Relaxed crystal structures

Ni2PbSb (P-6m2), relaxed in r2SCAN:
{"group": "P-6m2", "cell": {"a": 3.995, "c": 5.172}, "sites": [["Ni", "2g", 0, 0, 0.2612], ["Pb", "1c", "1/3", "2/3", 0], ["Sb", "1f", "2/3", "1/3", 0.5]]}

Ba5Ni2Pb (I4/mcm), relaxed in r2SCAN:
{"group": "I4/mcm", "cell": {"a": 8.63, "c": 16.106}, "sites": [["Ba", "4c", 0, 0, 0], ["Ba", "16l", 0.1745, 0.6745, 0.1344], ["Pb", "4a", 0, 0, 0.25], ["Ni", "8h", 0.4053, 0.9053, 0]]}

Ca5Ni2Pb (I4/mcm), no spin, relaxed in r2SCAN:
{"group": "I4/mcm", "cell": {"a": 7.718, "c": 14.734}, "sites": [["Ca", "4c", 0, 0, 0], ["Ca", "16l", 0.1743, 0.6743, 0.133], ["Pb", "4a", 0, 0, 0.25], ["Ni", "8h", 0.3952, 0.8952, 0]]}

NiPb2Bi4 (I4/mmm), relaxed in r2SCAN:
{"group": "I4/mmm", "cell": {"a": 10.097, "c": 9.298}, "sites": [["Ni", "4e", 0, 0, 0.1362], ["Pb", "8h", 0.1735, 0.1735, 0], ["Bi", "16n", 0, 0.2186, 0.3074]]}

NiPb6 (I4/mmm), no spin, relaxed in r2SCAN:
{"group": "I4/mmm", "cell": {"a": 9.378, "c": 9.169}, "sites": [["Ni", "4e", 0, 0, 0.1835], ["Pb", "8h", 0.1761, 0.1761, 0], ["Pb", "16n", 0, 0.2625, 0.3146]]}

Mg12Ni2Pb3 (I4/mmm), relaxed in r2SCAN:
{"group": "I4/mmm", "cell": {"a": 8.905, "c": 9.201}, "sites": [["Ni", "4e", 0, 0, 0.1275], ["Mg", "8h", 0.1911, 0.1911, 0], ["Mg", "16n", 0, 0.2495, 0.2778], ["Pb", "4c", 0, 0.5, 0], ["Pb", "2b", 0, 0, 0.5]]}

Mg13Ni2Pb2 (Immm), relaxed in r2SCAN:
{"group": "Immm", "cell": {"a": 8.93, "b": 8.722, "c": 9.328}, "sites": [["Ni", "4i", 0, 0, 0.1255], ["Mg", "8n", 0.1956, 0.1924, 0], ["Mg", "8l", 0, 0.2543, 0.2706], ["Mg", "8m", 0.248, 0, 0.2774], ["Pb", "2b", 0.5, 0, 0], ["Mg", "2d", 0, 0.5, 0], ["Pb", "2c", 0, 0, 0.5]]}

Mg13Ni2Pb2 (I4/mmm), no spin, relaxed in r2SCAN:
{"group": "I4/mmm", "cell": {"a": 8.981, "c": 8.918}, "sites": [["Ni", "4e", 0, 0, 0.1385], ["Mg", "8h", 0.1894, 0.1894, 0], ["Mg", "16n", 0, 0.2503, 0.2815], ["Pb", "4c", 0, 0.5, 0], ["Mg", "2b", 0, 0, 0.5]]}

Ca13Ni2Pb2 (I4/mmm), relaxed in r2SCAN:
{"group": "I4/mmm", "cell": {"a": 10.143, "c": 10.583}, "sites": [["Ni", "4e", 0, 0, 0.1126], ["Ca", "8h", 0.1942, 0.1942, 0], ["Ca", "16n", 0, 0.2583, 0.2786], ["Pb", "4c", 0, 0.5, 0], ["Ca", "2b", 0, 0, 0.5]]}

Ca3Ni2Pb12 (I4/mmm), relaxed in r2SCAN:
{"group": "I4/mmm", "cell": {"a": 9.653, "c": 10.087}, "sites": [["Ni", "4e", 0, 0, 0.1417], ["Pb", "8h", 0.182, 0.182, 0], ["Pb", "16n", 0, 0.2519, 0.2745], ["Ca", "4c", 0, 0.5, 0], ["Ca", "2b", 0, 0, 0.5]]}

Mg13Ni2Pb2 (I4/mmm), relaxed in r2SCAN:
{"group": "I4/mmm", "cell": {"a": 8.98, "c": 8.921}, "sites": [["Ni", "4e", 0, 0, 0.1384], ["Mg", "8h", 0.1895, 0.1895, 0], ["Mg", "16n", 0, 0.2502, 0.2815], ["Pb", "4c", 0, 0.5, 0], ["Mg", "2b", 0, 0, 0.5]]}
